Relaxed structures from a DFT study of the aqueous cleavage of the Ge-Si bond of Ge(OSiH3)3-SiH3 (a cluster model of SiGe under its native oxide) by HF2⁻; 3 further explicit waters

They can include metastable forms and fragments. Learned potentials proposed many of the starting structures.

The reactants' complex (2 F, 1 Ge, 19 H, 6 O and 4 Si atoms, charge -1, singlet), relaxed in B3LYP-D4 in a continuum of water:
32
pbc="F F F"
Si -0.34 -1.294 -3.794
O -0.775 -0.582 -2.374
Ge -0.071 0.106 -0.885
O 0.775 -1.258 -0.083
Si 0.326 -2.808 0.304
O -1.571 0.337 0.095
Si -3.162 0.049 -0.304
Si 1.299 2.048 -1.157
F 0.737 1.731 3.327
F 2.933 1.32 2.806
O -0.875 -0.404 2.862
O -0.933 2.826 1.487
O 3.379 -0.433 0.745
H 0.245 -2.634 -3.542
H -1.564 -1.432 -4.617
H 0.655 -0.459 -4.513
H 1.042 -3.187 1.543
H -1.139 -2.883 0.512
H 0.711 -3.726 -0.795
H -3.378 -1.387 -0.596
H -3.958 0.448 0.879
H -3.559 0.861 -1.478
H 1.901 2.386 0.145
H 2.318 1.67 -2.161
H 0.404 3.109 -1.666
H 1.901 1.517 3.049
H -1.155 -0.204 1.952
H -0.272 0.34 3.085
H -0.299 2.481 2.154
H -1.278 2.023 1.058
H 3.205 0.191 1.481
H 2.496 -0.754 0.48

The products' complex (2 F, 1 Ge, 19 H, 6 O and 4 Si atoms, charge -1, singlet), relaxed in B3LYP-D4 in a continuum of water:
32
pbc="F F F"
Si -1.028 -2.077 2.779
O -0.972 -0.496 2.301
Ge -0.097 0.323 0.983
O -0.83 0.564 -0.622
Si -1.64 1.853 -1.263
O 1.604 0.843 1.248
Si 2.978 -0.075 1.411
Si -3.344 -1.706 -0.846
F 0.545 -1.35 0.39
F -0.699 1.956 1.562
O 1.87 1.5 -2.765
O 2.076 3.061 -0.398
O 1.417 -1.226 -2.187
H -1.605 -2.959 1.737
H 0.316 -2.578 3.156
H -1.908 -2.109 3.973
H -0.851 3.105 -1.182
H -2.946 2.058 -0.589
H -1.881 1.527 -2.688
H 4.021 0.851 1.915
H 3.423 -0.636 0.115
H 2.775 -1.169 2.389
H -4.445 -2.703 -0.89
H -2.051 -2.403 -1.025
H -3.377 -1.008 0.459
H 1.709 0.569 -2.498
H 1.932 2.009 -1.928
H 1.292 3.631 -0.4
H 1.879 2.373 0.273
H -3.542 -0.725 -1.94
H 1.11 -1.317 -1.259
H 2.27 -1.684 -2.21

An intermediate (2 F, 1 Ge, 19 H, 6 O and 4 Si atoms, charge -1, singlet), relaxed in B3LYP-D4 in a continuum of water:
32
pbc="F F F"
Si -1.922 -1.98 -0.234
O -0.501 -1.189 -0.543
Ge -0.127 0.569 -0.216
O -1.305 1.632 -1.08
Si -1.315 2.207 -2.622
O -1.233 0.54 1.341
Si -2.487 1.49 1.787
Si 1.872 1.41 0.777
F 0.928 0.539 -1.919
F 2.338 -1.992 1.996
O 1.831 -2.529 -0.278
O -0.033 -1.108 3.23
O 3.037 -1.034 -2.181
H -1.941 -3.162 -1.13
H -3.092 -1.123 -0.539
H -2.009 -2.453 1.167
H -2.547 3.031 -2.742
H -0.149 3.077 -2.916
H -1.388 1.124 -3.634
H -3.707 1.253 0.971
H -2.153 2.938 1.705
H -2.817 1.175 3.202
H 2.03 2.787 0.245
H 3.033 0.587 0.374
H 1.756 1.461 2.253
H 2.147 -2.218 0.995
H 0.941 -2.116 -0.418
H 2.409 -2.051 -0.931
H 0.783 -1.406 2.786
H -0.481 -0.531 2.57
H 3.816 -0.54 -1.884
H 2.288 -0.388 -2.133

An intermediate (2 F, 1 Ge, 19 H, 6 O and 4 Si atoms, charge -1, singlet), relaxed in B3LYP-D4 in a continuum of water:
32
pbc="F F F"
Si -1.38 1.981 1.952
O -0.884 1.137 0.637
Ge 0.894 0.929 0.057
O 0.892 -0.855 0.966
Si 1.628 -1.21 2.384
O 0.173 0.087 -1.574
Si -0.349 0.853 -2.925
Si 3.162 0.68 -0.716
F 1.401 1.731 1.719
F 0.762 2.637 -0.776
O -2.912 -0.173 -0.572
O 0.121 -2.305 -0.887
O -2.385 -2.794 -0.53
H -2.87 1.986 1.896
H -0.998 1.357 3.244
H -0.936 3.398 1.955
H 0.9 -0.679 3.565
H 1.678 -2.693 2.513
H 3.026 -0.705 2.432
H -1.432 1.834 -2.66
H -0.889 -0.185 -3.845
H 0.751 1.557 -3.635
H 3.294 1.163 -2.119
H 3.594 -0.746 -0.703
H 4.146 1.444 0.103
H -2.142 0.304 -0.16
H -3.69 0.126 -0.077
H -0.852 -2.577 -0.732
H 0.082 -1.393 -1.386
H 0.462 -1.887 0.012
H -2.575 -3.162 0.347
H -2.67 -1.838 -0.488
